Relaxed surfaces of Ni7PdSi8 (P-1)

Miller indices refer to the conventional cell with roughly a = 7.6 Å, b = 7.6 Å, c = 8.5 Å, alpha = 114.4°, beta = 114.3°, gamma = 95.0°. A slab's termination, or an adsorbate's site, needn't be the most stable one. Unless it was free, the lattice is the bulk crystal's, which may come from another functional.

A (110) slab (42 Ni, 6 Pd and 48 Si atoms), relaxed in PBEsol with the first 40 atoms held:
96
Lattice="8.4849 0 0 0.0212 11.1923 0 0 0 26.8433" pbc="T T F"
Ni 7.062 1.069 11.242
Ni 2.835 1.732 11.284
Ni 7.092 6.619 11.258
Ni 2.893 7.346 11.259
Si 0.545 7.871 11.402
Si 0.522 2.303 11.512
Si 4.78 6.059 11.498
Si 4.786 0.42 11.564
Si 6.548 3.262 11.949
Si 2.346 5.026 11.914
Si 6.513 8.793 11.945
Si 2.381 10.729 11.947
Ni 4.258 3.826 12.24
Ni 8.461 4.507 12.206
Ni 4.264 9.433 12.213
Pd 8.479 10.147 12.221
Ni 1.288 1.062 13.315
Ni 5.49 1.743 13.281
Pd 1.29 6.614 13.3
Ni 5.506 7.328 13.308
Si 7.402 0.542 13.607
Si 3.201 2.307 13.572
Si 7.389 6.032 13.574
Si 3.256 7.968 13.576
Si 0.741 3.266 14.008
Si 4.962 5.149 13.956
Si 4.989 10.702 14.022
Si 0.74 8.89 14.118
Ni 6.914 3.837 14.236
Ni 2.687 4.5 14.278
Ni 6.876 9.414 14.262
Ni 2.677 10.142 14.263
Ni 3.929 6.659 15.345
Ni 3.938 1.017 15.361
Ni 8.224 1.745 15.361
Ni 8.187 7.323 15.387
Si 5.876 2.27 15.505
Si 1.626 0.458 15.601
Si 5.874 7.893 15.615
Si 1.653 6.01 15.667
Ni 1.805 6.823 7.349
Si 8.074 5.996 7.378
Ni 6.097 7.386 7.4
Si 3.815 7.934 7.449
Si 5.664 5.196 7.823
Si 1.198 3.421 7.903
Si 1.229 8.977 7.869
Si 5.415 10.022 7.868
Pd 3.31 4.539 8.142
Ni 7.517 3.905 8.265
Ni 7.512 9.355 8.255
Ni 3.191 10.039 8.273
Pd 4.501 0.915 9.153
Ni 0.198 7.336 9.216
Si 2.055 0.523 9.312
Ni 0.214 1.863 9.277
Ni 4.489 6.626 9.288
Si 6.409 2.334 9.394
Si 2.14 6.097 9.477
Si 6.406 7.905 9.533
Si 8.177 10.878 9.7
Si 3.946 3.157 9.915
Si 8.191 5.15 9.93
Si 3.95 8.827 9.946
Ni 1.591 3.841 10.211
Ni 5.803 4.53 10.168
Ni 1.592 9.458 10.177
Ni 5.917 10.108 10.234
Si 3.315 3.168 16.044
Si 7.695 5.136 16.047
Si 3.395 8.835 16.042
Si 7.647 10.689 16.028
Ni 1.054 3.821 16.297
Pd 5.321 4.529 16.287
Ni 1.124 9.441 16.315
Ni 5.269 10.123 16.265
Ni 6.567 6.665 17.31
Ni 2.292 7.324 17.301
Ni 2.14 1.743 17.353
Pd 6.389 1.028 17.466
Si 4.03 0.459 17.703
Si 8.426 2.344 17.739
Si 8.462 7.973 17.722
Si 4.156 5.972 17.836
Si 6.039 8.997 18.143
Ni 3.718 3.719 18.206
Si 1.803 4.962 18.226
Ni 3.668 9.401 18.235
Ni 8.014 10.123 18.185
Si 1.759 10.765 18.193
Ni 7.953 4.597 18.274
Si 6.05 3.352 18.377
Ni 0.75 6.614 19.266
Ni 5.008 7.401 19.259
Si 6.984 6.261 19.547
Si 2.773 7.693 19.53

A (20-1) slab (42 Ni, 6 Pd and 48 Si atoms), relaxed in PBEsol:
96
Lattice="7.626 0 0 0.0037 13.4703 0 0 0 25.1343" pbc="T T F"
Si 4.436 0.512 7.181
Si 4.436 11.211 7.322
Si 3.91 2.903 7.489
Si 3.917 8.813 7.483
Si 0.091 10.941 7.844
Si 7.623 0.86 7.889
Si 0.001 4.138 7.859
Si 7.551 7.667 7.923
Ni 6.062 2.52 8.049
Pd 5.999 5.852 7.966
Ni 6.033 9.404 8.071
Ni 2.349 10.739 8.143
Ni 6.105 12.569 8.074
Ni 2.299 1.018 8.165
Ni 2.199 4.096 8.295
Ni 2.171 7.7 8.332
Ni 0.7 5.878 9.392
Ni 0.666 12.644 9.397
Si 2.904 12.572 9.437
Ni 0.604 2.496 9.484
Ni 4.481 4.129 9.527
Ni 4.502 7.658 9.521
Ni 0.614 9.321 9.47
Pd 4.555 0.87 9.564
Si 2.983 5.892 9.557
Ni 4.544 10.925 9.598
Si 2.819 2.544 9.825
Si 2.885 9.295 9.808
Si 6.113 2.601 10.317
Si 5.999 5.888 10.272
Si 6.069 9.253 10.313
Si 6.111 12.597 10.336
Si 0.4 7.55 10.9
Si 0.312 0.872 11.037
Si 0.392 4.258 10.98
Si 0.33 10.934 11.016
Si 3.486 4.203 11.672
Si 3.487 7.584 11.658
Si 3.546 10.942 11.702
Si 3.522 0.908 11.796
Ni 1.945 5.889 11.784
Ni 5.748 7.575 11.845
Ni 1.899 9.31 11.84
Ni 5.793 0.866 11.927
Ni 1.856 2.521 11.89
Ni 5.752 4.215 11.857
Ni 5.778 10.952 11.895
Pd 1.892 12.649 11.854
Ni 0.449 4.239 13.244
Ni 4.138 5.894 13.207
Ni 4.157 9.278 13.24
Ni 4.179 2.545 13.277
Si 6.409 5.852 13.338
Pd 0.417 7.581 13.28
Ni 0.41 10.92 13.294
Ni 4.187 12.655 13.289
Ni 0.36 0.871 13.35
Si 6.389 9.288 13.432
Si 6.445 2.557 13.462
Si 6.448 12.646 13.477
Si 1.993 5.888 14.097
Si 1.979 9.296 14.119
Si 1.913 2.502 14.155
Si 1.908 12.68 14.234
Si 3.818 4.159 14.817
Si 3.824 7.633 14.798
Si 3.865 10.977 14.821
Si 3.932 0.871 14.863
Si 7.112 4.216 15.31
Si 7.05 10.935 15.326
Ni 5.391 9.305 15.536
Si 6.948 0.868 15.577
Ni 5.45 2.631 15.607
Pd 5.376 5.89 15.571
Ni 5.433 12.573 15.613
Ni 1.605 0.882 15.743
Ni 1.701 4.264 15.651
Ni 1.642 7.586 15.738
Si 7.031 7.658 15.697
Ni 1.695 10.909 15.664
Ni 0.106 2.663 16.839
Ni 0.137 12.53 16.803
Ni 0.006 5.742 16.969
Ni 7.586 9.491 16.992
Ni 3.869 4.24 17.085
Ni 3.829 7.661 17.06
Ni 3.901 10.826 17.064
Pd 3.932 0.908 17.168
Si 2.308 5.9 17.245
Si 2.384 12.564 17.212
Si 2.305 2.622 17.275
Si 2.218 9.289 17.29
Si 6.021 3.857 17.645
Si 6.018 11.417 17.651
Si 5.499 9.019 17.813
Si 5.495 6.247 17.953
